Relaxed structures: Fm-3m Pt(100) on P4/mmm FePt(100)

4 cells of Pt(100) on 3 of FePt(100), with [011] along [010]; the film is strained by +0.0% and −2.0% in the plane and +1.7% along its normal. The learned potential PET-MAD placed the film on the substrate, for up to three pairs of terminations. DFT then relaxed up to 6 Å on each side of the interface, with the rest of the substrate held and the rest of the film rigid, and the same atoms of each slab alone.

The interface (Fe15Pt39), relaxed in r2SCAN+rVV10:
54
Lattice="2.7272 0 0 0 11.1274 0 0 0 38.4" pbc="T T F"
Pt 1.364 1.855 7.24
Pt 1.364 5.564 7.24
Pt 1.364 9.273 7.24
Fe 0 0 8.604
Fe 0 3.709 8.604
Fe 0 7.418 8.604
Pt 1.364 1.855 9.967
Pt 1.364 5.564 9.967
Pt 1.364 9.273 9.967
Fe 0 0 11.331
Fe 0 3.709 11.331
Fe 0 7.418 11.331
Pt 1.364 1.855 12.694
Pt 1.364 5.564 12.694
Pt 1.364 9.273 12.694
Fe 0 0 14.058
Fe 0 3.709 14.058
Fe 0 7.418 14.058
Pt 1.363 5.523 15.389
Pt 1.363 9.314 15.389
Pt 1.363 1.855 15.468
Fe 2.727 7.418 16.605
Fe 2.727 0.016 16.793
Fe 2.727 3.693 16.793
Pt 1.363 5.666 18.069
Pt 1.363 9.17 18.07
Pt 1.363 1.854 18.301
Fe 2.726 3.899 19.328
Fe 2.726 10.937 19.33
Fe 2.726 7.417 19.416
Pt 1.363 5.851 20.939
Pt 1.363 8.981 20.94
Pt 1.362 0.56 21.298
Pt 1.362 3.143 21.295
Pt 2.726 7.416 22.954
Pt 2.726 4.695 23.171
Pt 2.725 10.136 23.173
Pt 2.725 1.853 23.348
Pt 1.362 6.073 25.131
Pt 1.362 8.758 25.132
Pt 1.362 0.406 25.226
Pt 1.362 3.299 25.226
Pt 2.725 1.852 27.174
Pt 2.725 4.634 27.174
Pt 2.725 7.416 27.174
Pt 2.725 10.198 27.174
Pt 1.361 0.461 29.165
Pt 1.361 3.243 29.165
Pt 1.361 6.025 29.165
Pt 1.361 8.807 29.165
Pt 2.726 1.854 31.107
Pt 2.726 4.636 31.107
Pt 2.726 7.418 31.107
Pt 2.726 10.2 31.107

The strained slab of Fm-3m Pt(100) alone (Pt24), relaxed in r2SCAN+rVV10:
24
Lattice="2.7272 0 0 0 11.1274 0 0 0 23.04" pbc="T T F"
Pt 1.362 0.465 6.591
Pt 1.362 3.246 6.591
Pt 1.362 6.028 6.591
Pt 1.362 8.81 6.591
Pt 2.726 1.855 8.543
Pt 2.726 4.637 8.542
Pt 2.726 7.419 8.542
Pt 2.726 10.201 8.542
Pt 1.362 0.463 10.522
Pt 1.362 3.245 10.522
Pt 1.362 6.027 10.522
Pt 1.362 8.809 10.522
Pt 2.726 1.853 12.512
Pt 2.726 4.635 12.512
Pt 2.726 7.416 12.512
Pt 2.726 10.198 12.512
Pt 1.362 0.462 14.503
Pt 1.362 3.243 14.503
Pt 1.362 6.025 14.503
Pt 1.362 8.807 14.503
Pt 2.727 1.855 16.445
Pt 2.727 4.636 16.445
Pt 2.727 7.418 16.445
Pt 2.727 10.2 16.445
